Relaxed point defects in Hf2InN (P63/mmc)

Each is one defect in a periodic cell, named by the atoms that it adds and removes. Nearby atoms may have rearranged, and its site needn't be the most stable one. Unless it was free, the lattice is the bulk crystal's, which may come from another functional.

One interstitial He atom (HeHf28In14N14), relaxed in r2SCAN with the lattice free:
57
Lattice="6.4692 5.6025 0 1.6173 -8.4038 0 0 0 -14.8588" pbc="T T T"
N 1.617 -2.818 -14.829
N 4.847 -2.823 -14.825
N 3.233 -0.01 -14.825
N 6.477 -0.019 -14.825
N 4.853 2.785 -14.829
N 6.47 5.585 -14.829
Hf 1.627 -4.69 -13.584
Hf 4.844 -4.691 -13.584
Hf 3.235 -1.876 -13.577
Hf 6.462 -1.889 -13.577
Hf 1.617 0.927 -13.584
Hf 4.86 0.912 -13.577
Hf 6.47 3.718 -13.595
In 1.618 -6.557 -11.133
In 3.232 -3.751 -11.133
In 6.461 -3.762 -11.138
In 4.852 -0.951 -11.129
In 1.613 -0.938 -11.138
In 6.483 1.848 -11.138
In 3.238 1.853 -11.133
Hf 1.617 -4.689 -8.682
Hf 4.85 -4.684 -8.682
Hf 3.237 -1.885 -8.686
Hf 6.469 -1.883 -8.686
Hf 1.621 0.918 -8.682
Hf 4.851 0.916 -8.686
Hf 6.47 3.718 -8.697
N 3.235 -5.619 -7.428
N 1.62 -2.834 -7.439
N 4.851 -2.82 -7.426
N 0.013 -0.007 -7.439
N 3.234 -0.015 -7.426
N 6.472 -0.017 -7.426
N 4.837 2.79 -7.439
Hf 1.621 -6.547 -6.163
Hf 3.239 -3.757 -6.163
Hf 6.492 -3.739 -6.196
Hf 1.618 -0.976 -6.196
Hf 4.852 -0.951 -6.167
Hf 3.228 1.85 -6.163
Hf 6.448 1.863 -6.196
In 1.485 -4.588 -3.77
In 5.003 -4.62 -3.77
In 1.6 0.754 -3.77
In 3.254 -1.886 -3.709
In 6.462 -1.867 -3.709
In 4.842 0.901 -3.709
In 6.47 3.718 -3.705
He 3.235 -5.619 -2.318
Hf 1.559 -6.588 -1.233
Hf 6.458 -3.756 -1.236
Hf 3.234 -3.683 -1.233
Hf 4.852 -0.951 -1.233
Hf 1.62 -0.939 -1.236
Hf 3.295 1.817 -1.233
Hf 6.479 1.843 -1.236
N 3.235 -5.619 -0.01
